Relaxed crystal structures

MgCoPdO3 (C2/m), relaxed in r2SCAN+U:
{"group": "C2/m", "cell": {"a": 5.852, "b": 5.86, "c": 7.829, "beta": 95.07}, "sites": [["Mg", "4i", 0.0278, 0, 0.2654], ["Co", "4e", 0.25, 0.25, 0], ["Pd", "4i", 0.4701, 0, 0.6741], ["O", "2a", 0, 0, 0], ["O", "2b", 0, 0.5, 0], ["O", "8j", 0.2228, 0.2482, 0.7167]]}

MgCoPdO3 (Cm), relaxed in r2SCAN+U:
{"group": "Cm", "cell": {"a": 5.554, "b": 2.934, "c": 7.744, "beta": 101.89}, "sites": [["Mg", "2a", 0.705, 0, 0.162], ["Co", "2a", 0.2931, 0, 0.8433], ["Pd", "2a", -0.0002, 0, 0.5022], ["O", "2a", 0.0023, 0, 0.006], ["O", "2a", 0.4336, 0, 0.3079], ["O", "2a", 0.5582, 0, 0.6947]]}

MgCoPdO3 (R3m), relaxed in r2SCAN+U:
{"group": "R3m", "cell": {"a": 2.916, "c": 24.942}, "sites": [["Pd", "3a", 0, 0, 0], ["O", "3a", 0, 0, 0.0806], ["Co", "3a", 0, 0, 0.7839], ["O", "3a", 0, 0, 0.4925], ["Mg", "3a", 0, 0, 0.2195], ["O", "3a", 0, 0, 0.9211]]}

MgCoPdO3 (P3m1), relaxed in r2SCAN+U:
{"group": "P3m1", "cell": {"a": 2.879, "c": 108.383}, "sites": [["Pd", "1a", 0, 0, 0], ["O", "1a", 0, 0, 0.0186], ["Co", "1b", "1/3", "2/3", 0.0274], ["O", "1c", "2/3", "1/3", 0.0361], ["Pd", "1c", "2/3", "1/3", 0.0544], ["O", "1c", "2/3", "1/3", 0.0728], ["Co", "1a", 0, 0, 0.0816], ["O", "1b", "1/3", "2/3", 0.0903], ["Pd", "1b", "1/3", "2/3", 0.1087], ["O", "1b", "1/3", "2/3", 0.1271], ["Co", "1c", "2/3", "1/3", 0.1358], ["O", "1a", 0, 0, 0.1445], ["Pd", "1a", 0, 0, 0.1629], ["O", "1a", 0, 0, 0.1813], ["Co", "1b", "1/3", "2/3", 0.19], ["O", "1c", "2/3", "1/3", 0.1988], ["Pd", "1c", "2/3", "1/3", 0.2172], ["O", "1c", "2/3", "1/3", 0.2355], ["Co", "1a", 0, 0, 0.2443], ["O", "1b", "1/3", "2/3", 0.253], ["Pd", "1b", "1/3", "2/3", 0.2714], ["O", "1b", "1/3", "2/3", 0.2898], ["Co", "1c", "2/3", "1/3", 0.2985], ["O", "1a", 0, 0, 0.3072], ["Pd", "1a", 0, 0, 0.3256], ["O", "1a", 0, 0, 0.344], ["Co", "1c", "2/3", "1/3", 0.3528], ["O", "1b", "1/3", "2/3", 0.3615], ["Pd", "1b", "1/3", "2/3", 0.3799], ["O", "1b", "1/3", "2/3", 0.3983], ["Co", "1c", "2/3", "1/3", 0.407], ["O", "1a", 0, 0, 0.4157], ["Pd", "1a", 0, 0, 0.4341], ["O", "1a", 0, 0, 0.4525], ["Co", "1b", "1/3", "2/3", 0.4612], ["O", "1c", "2/3", "1/3", 0.47], ["Pd", "1c", "2/3", "1/3", 0.4884], ["O", "1c", "2/3", "1/3", 0.5067], ["Co", "1a", 0, 0, 0.5155], ["O", "1b", "1/3", "2/3", 0.5242], ["Pd", "1b", "1/3", "2/3", 0.5426], ["O", "1b", "1/3", "2/3", 0.561], ["Co", "1c", "2/3", "1/3", 0.5697], ["O", "1a", 0, 0, 0.5784], ["Pd", "1a", 0, 0, 0.5968], ["O", "1a", 0, 0, 0.6152], ["Co", "1b", "1/3", "2/3", 0.6239], ["O", "1c", "2/3", "1/3", 0.6327], ["Pd", "1c", "2/3", "1/3", 0.6511], ["O", "1c", "2/3", "1/3", 0.6698], ["Co", "1a", 0, 0, 0.6783], ["O", "1b", "1/3", "2/3", 0.6892], ["Mg", "1c", "2/3", "1/3", 0.7006], ["O", "1a", 0, 0, 0.7116], ["Mg", "1b", "1/3", "2/3", 0.7233], ["O", "1c", "2/3", "1/3", 0.7343], ["Mg", "1a", 0, 0, 0.7459], ["O", "1b", "1/3", "2/3", 0.7569], ["Mg", "1c", "2/3", "1/3", 0.7685], ["O", "1a", 0, 0, 0.7796], ["Mg", "1b", "1/3", "2/3", 0.7912], ["O", "1c", "2/3", "1/3", 0.8022], ["Mg", "1a", 0, 0, 0.8138], ["O", "1b", "1/3", "2/3", 0.8248], ["Mg", "1c", "2/3", "1/3", 0.8365], ["O", "1a", 0, 0, 0.8475], ["Mg", "1b", "1/3", "2/3", 0.8591], ["O", "1c", "2/3", "1/3", 0.8701], ["Mg", "1a", 0, 0, 0.8818], ["O", "1b", "1/3", "2/3", 0.8928], ["Mg", "1c", "2/3", "1/3", 0.9044], ["O", "1a", 0, 0, 0.9154], ["Mg", "1b", "1/3", "2/3", 0.927], ["O", "1c", "2/3", "1/3", 0.938], ["Mg", "1a", 0, 0, 0.9497], ["O", "1b", "1/3", "2/3", 0.9607], ["Mg", "1c", "2/3", "1/3", 0.9724], ["O", "1a", 0, 0, 0.9824]]}

MgCoPdO3 (P21/m), relaxed in r2SCAN+U:
{"group": "P2_1/m", "cell": {"a": 5.067, "b": 2.901, "c": 8.957, "beta": 112.32}, "sites": [["O", "2e", 0.2664, 0.25, -0.0026], ["Co", "2e", 0.6833, 0.25, 0.144], ["Mg", "2e", 0.1897, 0.75, 0.1565], ["O", "2e", 1.0746, 0.25, 0.2612], ["O", "2e", 0.6089, 0.75, 0.2576], ["Pd", "2e", 0.2315, 0.25, 0.501]]}

MgCoPdO3 (P2/m), no spin, relaxed in r2SCAN+U:
{"group": "P2/m", "cell": {"a": 4.993, "b": 2.879, "c": 49.939, "beta": 90.03}, "sites": [["Mg", "1a", 0, 0, 0], ["Mg", "1e", 0.5, 0.5, 0], ["O", "2m", 0.3336, 0, 0.0245], ["O", "2n", 0.8333, 0.5, 0.0246], ["Mg", "2m", 0.6671, 0, 0.0491], ["Mg", "2n", 0.1668, 0.5, 0.0491], ["O", "2m", 0.0014, 0, 0.0736], ["O", "2n", 0.4993, 0.5, 0.0737], ["Mg", "2m", 0.335, 0, 0.0982], ["Mg", "2n", 0.8326, 0.5, 0.0982], ["O", "2m", 0.6725, 0, 0.1222], ["O", "2n", 0.1609, 0.5, 0.1227], ["Co", "2m", 0.0037, 0, 0.1466], ["Mg", "2n", 0.5018, 0.5, 0.1483], ["O", "2m", 0.3159, 0, 0.1664], ["O", "2n", 0.8545, 0.5, 0.1657], ["Pd", "2m", 0.3229, 0, 0.2061], ["Pd", "2n", 0.8418, 0.5, 0.2058], ["O", "2m", 0.3326, 0, 0.2459], ["O", "2n", 0.8314, 0.5, 0.2457], ["Co", "2m", 0.6652, 0, 0.2647], ["Co", "2n", 0.1655, 0.5, 0.2648], ["O", "2m", -0.0015, 0, 0.2837], ["O", "2n", 0.4989, 0.5, 0.2837], ["Pd", "2m", -0.0011, 0, 0.3236], ["Pd", "2n", 0.4991, 0.5, 0.3236], ["O", "2m", -0.0007, 0, 0.3634], ["O", "2n", 0.4993, 0.5, 0.3635], ["Co", "2m", 0.3327, 0, 0.3824], ["Co", "2n", 0.8327, 0.5, 0.3824], ["O", "2m", 0.666, 0, 0.4013], ["O", "2n", 0.166, 0.5, 0.4013], ["Pd", "2m", 0.6663, 0, 0.4412], ["Pd", "2n", 0.1663, 0.5, 0.4412], ["O", "2m", 0.6666, 0, 0.4811], ["O", "2n", 0.1667, 0.5, 0.4811], ["Co", "1c", 0, 0, 0.5], ["Co", "1h", 0.5, 0.5, 0.5]]}

MgCoPdO3 (P2/m), relaxed in r2SCAN+U:
{"group": "P2/m", "cell": {"a": 4.993, "b": 2.879, "c": 49.939, "beta": 90.03}, "sites": [["Mg", "1a", 0, 0, 0], ["Mg", "1e", 0.5, 0.5, 0], ["O", "2m", 0.3336, 0, 0.0245], ["O", "2n", 0.8333, 0.5, 0.0246], ["Mg", "2m", 0.667, 0, 0.0491], ["Mg", "2n", 0.1667, 0.5, 0.0491], ["O", "2m", 0.0013, 0, 0.0736], ["O", "2n", 0.4993, 0.5, 0.0737], ["Mg", "2m", 0.3349, 0, 0.0982], ["Mg", "2n", 0.8325, 0.5, 0.0982], ["O", "2m", 0.6724, 0, 0.1222], ["O", "2n", 0.1609, 0.5, 0.1227], ["Co", "2m", 0.0037, 0, 0.1466], ["Mg", "2n", 0.5017, 0.5, 0.1483], ["O", "2m", 0.3158, 0, 0.1664], ["O", "2n", 0.8544, 0.5, 0.1657], ["Pd", "2m", 0.3229, 0, 0.2061], ["Pd", "2n", 0.8419, 0.5, 0.2058], ["O", "2m", 0.3327, 0, 0.2459], ["O", "2n", 0.8315, 0.5, 0.2457], ["Co", "2m", 0.6654, 0, 0.2647], ["Co", "2n", 0.1657, 0.5, 0.2648], ["O", "2m", -0.0014, 0, 0.2837], ["O", "2n", 0.499, 0.5, 0.2837], ["Pd", "2m", -0.0009, 0, 0.3236], ["Pd", "2n", 0.4992, 0.5, 0.3236], ["O", "2m", -0.0006, 0, 0.3634], ["O", "2n", 0.4994, 0.5, 0.3635], ["Co", "2m", 0.3328, 0, 0.3824], ["Co", "2n", 0.8328, 0.5, 0.3824], ["O", "2m", 0.6661, 0, 0.4013], ["O", "2n", 0.1661, 0.5, 0.4013], ["Pd", "2m", 0.6664, 0, 0.4412], ["Pd", "2n", 0.1664, 0.5, 0.4412], ["O", "2m", 0.6667, 0, 0.4811], ["O", "2n", 0.1667, 0.5, 0.4811], ["Co", "1c", 0, 0, 0.5], ["Co", "1h", 0.5, 0.5, 0.5]]}

MgCoPdO3 (C2/c), relaxed in r2SCAN+U:
{"group": "C2/c", "cell": {"a": 33.412, "b": 5.794, "c": 4.997, "beta": 95.77}, "sites": [["Mg", "4e", 0, 0.1221, 0.25], ["Mg", "4e", 0, 0.6261, 0.25], ["Mg", "8f", 0.0759, 0.1261, 0.6336], ["Co", "8f", 0.0723, 0.3786, 0.1341], ["Co", "8f", 0.25, 0.125, 0.7497], ["Pd", "8f", 0.162, 0.1346, 0.348], ["Pd", "8f", 0.1616, 0.3833, 0.8665], ["O", "8f", 0.036, 0.1324, 0.9449], ["O", "8f", 0.0368, 0.3787, 0.4374], ["O", "8f", 0.1012, 0.3908, 0.8328], ["O", "8f", 0.1023, 0.1432, 0.3032], ["O", "8f", 0.2218, 0.1242, 0.3972], ["O", "8f", 0.2215, 0.3743, 0.8974]]}
